Relaxed structures: In0.25Ga0.75Sb/In0.4375Al0.5625As0.5Sb0.5 on GaSb(001)

Each layer is strained to the substrate's lattice, and an alloy is one quasirandom cell.

A superlattice of the two layers (Al13As12Ga17In18Sb36), relaxed in r2SCAN:
96
Lattice="8.6394 0 0 0 8.6394 0 0 0 37.0717" pbc="T T T"
In 8.615 0.023 0.833
Ga 8.574 4.296 0.783
Ga 4.37 4.391 0.775
Ga 4.365 8.568 0.771
Sb 2.153 4.311 2.203
Sb 2.278 8.637 2.331
Sb 6.47 4.324 2.41
Sb 6.385 8.634 2.485
In 2.192 2.194 3.989
Ga 6.444 2.177 3.992
In 2.158 6.437 3.983
Ga 6.464 6.461 3.977
Sb 8.552 2.159 5.594
Sb 4.413 6.46 5.603
Sb 8.531 6.476 5.592
Sb 4.405 2.173 5.652
Ga 4.368 4.336 7.136
Ga 8.585 4.325 7.124
Ga 4.367 8.618 7.131
Ga 8.588 8.63 7.122
Sb 2.167 4.393 8.576
Sb 2.156 8.554 8.592
Sb 6.481 0.003 8.72
Sb 6.466 4.318 8.703
In 2.177 2.164 10.235
Ga 6.46 2.175 10.229
Ga 2.181 6.462 10.207
Ga 6.469 6.467 10.218
Sb 8.63 6.401 11.706
Sb 8.533 2.251 11.808
Sb 4.343 6.486 11.781
Sb 4.426 2.15 11.878
Ga 4.369 4.343 13.344
Ga 8.58 4.357 13.366
Ga 4.403 8.615 13.378
In 8.575 8.614 13.375
Sb 2.164 4.335 14.778
Sb 2.258 8.635 14.858
Sb 6.459 4.349 14.978
Sb 6.403 8.624 15.109
In 2.178 2.184 16.524
Ga 6.447 2.206 16.565
Ga 6.441 6.445 16.598
In 2.197 6.467 16.556
Sb 8.562 2.248 18.142
Sb 8.56 6.408 18.148
Sb 4.386 2.172 18.201
Sb 4.4 6.485 18.245
Al 4.266 4.315 19.733
Al 4.353 0.024 19.768
In 8.591 0.005 19.801
Al 0.056 4.333 19.767
As 2.186 4.343 21.066
As 2.281 8.633 21.112
As 6.338 0.063 21.25
Sb 6.452 4.264 21.252
In 2.227 2.175 22.601
Al 6.401 2.036 22.701
In 2.277 6.483 22.661
In 6.345 6.588 22.835
Sb 8.573 2.101 24.17
Sb 0.045 6.525 24.313
Sb 4.376 2.142 24.389
As 4.255 6.526 24.442
Al 4.331 4.442 25.767
In 8.586 4.266 25.893
Al 4.237 8.55 25.896
In 0.098 0.05 26.029
As 2.315 0.059 27.436
Sb 2.28 4.236 27.395
Sb 6.323 4.36 27.508
Sb 6.365 8.597 27.52
Al 2.342 2.043 28.883
Al 6.304 2.16 28.991
In 2.214 6.549 28.974
Al 6.44 6.473 29.114
Sb 0.041 2.218 30.257
As 4.28 2.115 30.43
As 8.581 6.428 30.384
As 4.392 6.516 30.52
Al 4.233 4.305 31.695
Al 4.328 0.013 31.843
Al 0.11 4.409 31.777
In 8.616 8.587 31.901
As 2.212 4.365 33.104
Sb 6.451 4.244 33.153
As 2.285 8.608 33.23
As 6.343 0.059 33.297
In 2.21 2.199 34.644
Al 6.434 2.083 34.685
In 2.316 6.452 34.764
In 6.336 6.516 34.789
Sb 8.555 2.227 36.229
Sb 0.001 6.408 36.319
Sb 4.41 2.164 36.368
As 4.336 6.476 36.482
